Relaxed point defects in Na2MoO4 (Fd-3m)

Each is one defect in a periodic cell, named by the atoms that it adds and removes. Nearby atoms may have rearranged, and its site needn't be the most stable one. Unless it was free, the lattice is the bulk crystal's, which may come from another functional.

One O vacancy (Mo12Na24O47), relaxed in r2SCANh:
83
Lattice="9.0428 4.5214 -4.5214 -4.5214 -9.0428 -4.5214 -4.5214 9.0428 -4.5214" pbc="T T T"
O -2.371 2.134 -11.422
O 0.057 4.58 -11.371
Na -0.002 2.248 -11.297
O 2.374 4.439 -9.151
Na 2.246 -2.248 -9.05
O -0.113 -2.146 -9.135
O -2.149 -0.103 -9.143
Na -2.249 2.259 -9.053
O -4.628 2.372 -9.124
Na 0.001 4.524 -9.054
O -0.082 6.893 -9.149
Na -4.532 0.002 -9.042
O -6.85 0.059 -8.985
Na 2.258 6.782 -8.951
O 2.154 0.117 -8.928
O 0.116 2.148 -8.921
O -2.384 4.626 -8.922
O 2.155 9.134 -8.949
Mo -8.115 0.93 -8.115
Mo -3.382 -3.39 -7.905
Mo 1.137 1.131 -7.903
Mo -3.405 5.641 -7.906
Mo 1.137 10.162 -7.926
O -4.407 -4.404 -6.889
O -2.363 -2.369 -6.885
O 0.12 0.107 -6.886
O 2.158 2.152 -6.885
O -4.428 4.612 -6.888
O 4.622 4.649 -6.902
O -2.379 6.655 -6.892
O 0.12 9.147 -6.905
Na -6.774 -4.51 -6.774
Na 2.244 -4.531 -6.775
Na 0.01 -2.267 -6.769
Na -2.249 -0.007 -6.786
Na -4.43 2.26 -6.785
Na 4.521 2.28 -6.788
Na 2.257 4.515 -6.77
Na -0.011 6.78 -6.77
O 2.387 -2.152 -6.669
O -6.67 -2.138 -6.67
O -4.629 -0.082 -6.669
O 4.444 -0.108 -6.667
O -2.122 2.368 -6.676
O -0.1 4.418 -6.671
O 4.409 8.924 -6.663
O -0.122 -4.645 -6.647
O 2.367 6.889 -6.643
Mo -5.659 -1.104 -5.659
Mo 3.421 -1.139 -5.66
Mo -1.113 3.393 -5.652
Mo -1.138 -5.661 -5.622
Mo 3.391 7.914 -5.634
O -2.146 -4.629 -4.599
O -4.641 -2.125 -4.641
O 2.396 -0.123 -4.643
O -0.092 2.375 -4.635
O -2.142 4.403 -4.633
O 6.868 4.425 -4.631
O -4.642 6.875 -4.642
O -4.463 -6.847 -4.463
Na -4.518 -4.526 -4.518
Na -2.266 -2.241 -4.522
Na 0.008 -0.001 -4.523
Na 2.274 2.254 -4.511
Na -4.514 4.526 -4.514
Na 4.52 4.521 -4.513
Na -2.254 6.769 -4.524
O 0.104 -2.378 -4.404
O -2.38 0.128 -4.421
O 4.639 2.144 -4.417
O -4.433 2.157 -4.433
O 2.157 4.628 -4.401
O 0.122 6.669 -4.405
Mo -3.406 1.142 -3.406
O -2.392 2.166 -2.392
Na -2.254 -4.407 -2.254
Na 2.267 -0.01 -2.278
Na -0.007 2.274 -2.275
O -0.109 -0.096 -2.175
O -2.139 -2.099 -2.139
O 2.374 2.37 -2.134
Mo -1.112 -1.091 -1.112
